Relaxed surfaces of Nb2C (Pbcn)

Miller indices refer to the conventional cell with roughly a = 5.0 Å, b = 6.2 Å, c = 5.4 Å. A slab's termination, or an adsorbate's site, needn't be the most stable one. Unless it was free, the lattice is the bulk crystal's, which may come from another functional.

A (111) slab (16 C and 32 Nb atoms), relaxed in r2SCAN:
48
Lattice="7.3545 0 0 3.3466 7.2486 0 0 0 27.1164" pbc="T T F"
Nb 3.821 4.46 7.598
Nb 8.211 4.074 8.096
C 8.019 1.94 8.33
C 9.684 5.656 8.347
Nb 5.878 2.151 8.377
Nb 2.78 1.861 8.693
Nb 3.885 7.142 9.018
C 4.326 3.38 9.248
C 6.038 7.036 9.156
Nb 8.188 6.888 9.426
Nb 5.916 4.914 9.681
Nb 2.822 4.556 10.308
Nb 7.887 2.662 10.568
Nb 4.828 2.347 11.058
Nb 2.526 0.338 11.357
C 4.69 0.19 11.552
C 6.363 3.833 11.573
Nb 6.846 0.045 11.794
Nb 7.87 5.354 12.157
C 0.995 1.57 12.386
C 2.675 5.206 12.401
Nb 4.848 5.077 12.607
Nb 2.538 3.035 12.885
Nb 6.816 2.744 13.409
Nb 4.546 0.804 13.707
Nb 1.47 0.513 14.231
Nb 9.861 5.719 14.509
C 3.012 1.977 14.731
C 4.68 5.59 14.716
Nb 6.839 5.442 14.959
Nb 4.517 3.503 15.322
C 8.346 6.963 15.543
C 6.672 3.358 15.565
Nb 1.482 3.209 15.759
Nb 6.534 1.2 16.059
Nb 3.475 0.886 16.549
Nb 4.532 6.24 16.809
Nb 8.793 5.883 17.436
Nb 6.521 3.909 17.69
C 7.036 0.168 17.868
C 8.671 3.76 17.961
Nb 3.47 3.655 18.098
Nb 1.228 1.687 18.423
Nb 5.485 1.397 18.739
C 3.343 1.608 18.786
C 5.025 5.141 18.769
Nb 6.498 6.722 19.02
Nb 3.533 6.336 19.518

A (110) slab (12 C and 24 Nb atoms), relaxed in r2SCAN:
36
Lattice="5.4292 0 0 0 7.9838 0 0 0 25.4651" pbc="T T F"
Nb 3.123 1.754 7.58
Nb 5.021 5.746 7.58
C 1.374 0.997 8.253
C 1.341 4.989 8.253
Nb 0.476 2.965 8.467
Nb 2.239 6.957 8.467
Nb 5.043 0.203 9.259
Nb 3.1 4.195 9.259
C 4.092 2.189 9.361
C 4.051 6.181 9.361
Nb 2.312 1.402 10.345
Nb 0.403 5.394 10.345
Nb 5.008 2.63 11.27
Nb 3.136 6.622 11.27
Nb 2.297 3.827 12.21
Nb 0.418 7.819 12.21
C 1.357 1.846 12.261
C 1.358 5.838 12.261
C 4.072 3.055 13.204
C 4.071 7.046 13.204
Nb 3.132 1.074 13.255
Nb 5.011 5.066 13.255
Nb 0.421 2.271 14.195
Nb 2.293 6.263 14.195
Nb 3.117 3.499 15.12
Nb 5.027 7.491 15.12
C 1.337 2.712 16.104
C 1.378 6.703 16.104
Nb 2.329 0.706 16.206
Nb 0.386 4.698 16.206
Nb 4.954 1.936 16.998
Nb 3.19 5.928 16.998
C 4.055 3.904 17.212
C 4.088 7.896 17.212
Nb 2.306 3.147 17.885
Nb 0.408 7.139 17.885

A (010) slab (8 C and 16 Nb atoms), relaxed in r2SCAN:
24
Lattice="4.9611 0 0 0 5.4292 0 0 0 25.6913" pbc="T T F"
C 0 1.357 7.541
Nb 1.127 3.085 7.465
Nb 3.834 5.059 7.465
Nb 1.341 0.369 8.879
Nb 3.62 2.345 8.879
C 0 4.072 8.929
C 2.481 1.357 10.527
Nb 1.207 3.13 10.527
Nb 3.754 5.014 10.527
Nb 1.221 0.416 12.029
Nb 3.74 2.298 12.029
C 2.481 4.072 12.043
C 0 1.357 13.649
Nb 1.26 3.131 13.662
Nb 3.702 5.013 13.662
Nb 1.273 0.415 15.164
Nb 3.688 2.299 15.164
C 0 4.072 15.164
C 2.481 1.357 16.763
Nb 1.14 3.084 16.812
Nb 3.821 5.06 16.812
Nb 1.353 0.37 18.226
Nb 3.608 2.344 18.226
C 2.481 4.072 18.15

A (221) slab (24 C and 48 Nb atoms), relaxed in r2SCAN:
72
Lattice="7.9838 0 0 -3.0828 11.5331 0 0 0 26.9522" pbc="T T F"
Nb 2.569 10.872 7.65
Nb -1.385 7.542 8.74
Nb -0.162 10.367 8.695
C 2.059 0.79 8.835
Nb 4.089 1.535 8.79
C -2.121 9.424 8.821
C 1.828 9.396 8.817
C 6.167 0.897 8.882
Nb 3.821 8.665 9.265
Nb -2.942 11.403 9.269
Nb 1.361 2.729 9.391
Nb 2.616 5.65 9.363
Nb 6.609 2.325 10.423
Nb 1.08 8.106 10.362
Nb -0.204 5.153 10.452
Nb 2.293 10.966 10.493
C 5.836 4.319 10.66
C 1.848 4.352 10.727
C -0.927 7.195 10.731
C 3.052 7.195 10.682
Nb 3.867 3.421 10.99
Nb 5.078 6.298 11.002
Nb 2.652 0.551 11.087
Nb -1.709 9.218 11.083
Nb 7.828 0.087 12.222
Nb 1.086 2.987 12.244
Nb 2.27 5.87 12.244
Nb 3.534 8.732 12.218
C 3.076 2.093 12.559
C 7.063 2.094 12.557
C -1.23 10.754 12.59
C 2.772 10.751 12.597
Nb -0.475 6.985 12.847
Nb 0.745 9.847 12.833
Nb 5.088 1.226 12.929
Nb 6.268 4.095 12.91
Nb 3.534 3.637 14.043
Nb 4.714 6.505 14.023
Nb 2.294 0.747 14.106
Nb -2.01 9.418 14.119
C -1.258 5.639 14.393
C 2.739 5.638 14.395
C -0.034 8.511 14.362
C 3.947 8.514 14.355
Nb -0.452 1.861 14.709
Nb 0.732 4.745 14.708
Nb 1.974 7.644 14.731
Nb 3.185 10.533 14.735
Nb -0.834 7.181 15.865
Nb 0.444 10.047 15.869
Nb 4.724 1.433 15.95
Nb 5.935 4.31 15.962
C 2.745 0.537 16.222
C -0.03 3.38 16.225
C 6.75 0.536 16.271
C 3.966 3.412 16.293
Nb 2.022 2.578 16.5
Nb 3.193 5.407 16.529
Nb 4.426 8.299 16.46
Nb -2.345 11.159 16.591
Nb 7.186 2.081 17.59
Nb 0.457 5.003 17.561
Nb 1.677 7.862 17.683
Nb 2.898 10.599 17.688
C 3.635 6.835 18.07
C -0.24 6.942 18.117
C 0.857 9.841 18.131
C 4.891 9.868 18.135
Nb 3.204 0.19 18.212
Nb 5.713 6.197 18.163
Nb -1.102 8.898 18.257
Nb 4.15 8.392 19.302

A (121) slab (20 C and 40 Nb atoms), relaxed in r2SCAN:
60
Lattice="7.3545 0 0 -0.6612 9.6322 0 0 0 26.6449" pbc="T T F"
C 3.672 9.363 7.801
Nb 5.991 0.736 8.431
C 6.041 2.941 8.421
C 4.024 5.279 8.445
Nb 3.917 3.153 8.468
Nb -0.136 7.95 8.477
Nb 1.897 5.441 8.583
Nb 2.645 0.285 8.737
Nb 0.802 2.814 8.805
Nb 6.138 5.094 8.839
Nb 4.157 7.526 8.764
C 5.707 8.724 9.732
C 0.321 6.389 9.774
Nb 5.845 2.787 10.741
Nb 1.911 7.62 10.707
Nb 0.516 0.407 10.8
Nb 3.888 5.243 10.794
C 2.68 0.201 10.929
C 0.677 2.582 10.924
Nb 2.851 2.371 11.071
Nb 6.156 7.15 11.146
Nb 4.177 9.619 11.126
Nb 0.814 4.795 11.176
C 4.346 3.62 12.15
C 2.358 6.016 12.146
Nb 0.537 2.473 13.133
Nb 5.889 4.835 13.119
Nb 1.839 9.631 13.109
Nb 3.857 7.267 13.172
C 4.014 9.437 13.277
C 6.026 7.043 13.368
Nb 4.812 2.012 13.526
Nb 2.809 4.374 13.512
Nb 0.846 6.848 13.536
Nb 6.183 9.213 13.473
C 0.989 0.831 14.499
C 6.356 3.228 14.495
Nb 2.533 2.052 15.469
Nb 5.863 6.861 15.518
Nb 3.883 9.33 15.499
Nb 0.496 4.476 15.574
C 2.669 4.266 15.721
C 0.666 6.647 15.716
Nb 2.831 6.44 15.845
Nb 6.813 1.604 15.851
Nb 4.856 4.061 15.904
Nb 0.774 8.859 15.938
C 3.026 0.458 16.871
C 4.333 7.755 16.913
Nb 4.564 1.753 17.806
Nb 2.545 4.034 17.839
Nb 0.701 6.562 17.907
Nb 5.883 8.954 17.881
Nb 1.45 1.407 18.061
C 6.678 1.569 18.2
Nb 6.784 3.694 18.176
C 4.66 3.906 18.224
Nb 4.71 6.111 18.214
Nb 2.821 8.529 18.168
C 6.368 7.116 18.844

A (101) slab (12 C and 24 Nb atoms), relaxed in r2SCAN:
36
Lattice="6.2553 0 0 0 7.3545 0 0 0 24.526" pbc="T T F"
Nb 5.485 6.754 7.518
C 3.949 1.004 7.58
Nb 2.434 6.913 7.562
C 5.526 4.722 7.758
Nb 5.414 2.58 8.016
Nb 2.408 2.391 8.181
Nb 0.791 4.809 9.246
Nb 3.87 4.757 9.186
C 0.756 2.645 9.498
C 2.38 6.351 9.542
Nb 0.742 0.487 9.786
Nb 3.922 0.52 9.845
Nb 2.375 2.781 11.074
Nb 5.519 2.84 11.065
C 3.887 4.343 11.332
C 5.498 0.676 11.367
Nb 2.372 5.893 11.636
Nb 5.496 5.86 11.609
Nb 0.759 0.833 12.917
Nb 3.884 0.8 12.89
C 2.369 2.35 13.194
C 0.757 6.018 13.159
Nb 0.736 3.854 13.461
Nb 3.88 3.912 13.452
Nb 2.333 6.173 14.681
Nb 5.513 6.207 14.74
C 3.875 0.342 14.984
C 5.499 4.049 15.028
Nb 2.386 1.936 15.34
Nb 5.465 1.885 15.28
Nb 3.847 4.303 16.345
Nb 0.841 4.113 16.51
C 0.729 1.971 16.768
C 2.307 5.689 16.946
Nb 3.821 7.134 16.964
Nb 0.771 7.293 17.008

A (102) slab (20 C and 40 Nb atoms), relaxed in r2SCAN:
60
Lattice="6.2553 0 0 0 11.3104 0 0 0 26.687" pbc="T T F"
C 0.77 9.762 7.655
Nb 0.705 7.867 8.308
C 3.902 0.677 8.432
C 2.302 6.266 8.417
Nb 2.392 2.232 8.542
Nb 5.416 2.183 8.474
Nb 3.772 7.789 8.651
Nb 2.401 10.475 8.771
Nb 5.496 10.458 8.84
Nb 3.815 4.726 8.86
Nb 0.756 4.837 8.948
C 0.748 2.843 9.774
C 5.507 8.5 9.771
Nb 0.77 0.859 10.717
Nb 3.917 0.919 10.748
Nb 5.462 6.513 10.738
Nb 2.312 6.511 10.759
C 2.373 10.652 10.928
C 3.881 4.967 10.968
Nb 2.381 3.419 11.204
Nb 5.523 3.476 11.219
Nb 0.752 9.127 11.215
Nb 3.867 9.104 11.192
C 5.492 1.523 12.169
C 0.751 7.178 12.154
Nb 0.754 5.216 13.1
Nb 3.879 5.262 13.129
Nb 2.372 10.93 13.107
Nb 5.505 10.873 13.1
C 3.884 9.361 13.332
C 2.372 3.696 13.355
Nb 3.883 2.127 13.58
Nb 0.75 2.184 13.587
Nb 2.376 7.795 13.558
Nb 5.502 7.841 13.587
C 0.763 0.223 14.518
C 5.505 5.878 14.533
Nb 5.504 3.93 15.472
Nb 2.389 3.952 15.495
Nb 0.733 9.581 15.468
Nb 3.874 9.638 15.483
C 2.374 8.09 15.719
C 3.883 2.404 15.759
Nb 2.338 0.827 15.939
Nb 0.793 6.544 15.949
Nb 3.944 6.546 15.928
Nb 5.486 0.887 15.97
C 0.749 4.557 16.916
C 5.507 10.214 16.913
Nb 5.499 8.22 17.739
Nb 0.759 2.599 17.847
Nb 2.441 8.33 17.827
Nb 3.855 2.582 17.916
Nb 2.483 5.267 18.036
Nb 3.863 10.824 18.145
Nb 0.839 10.874 18.213
C 2.353 1.069 18.255
C 3.953 6.791 18.27
Nb 5.551 5.189 18.379
C 5.485 3.294 19.032
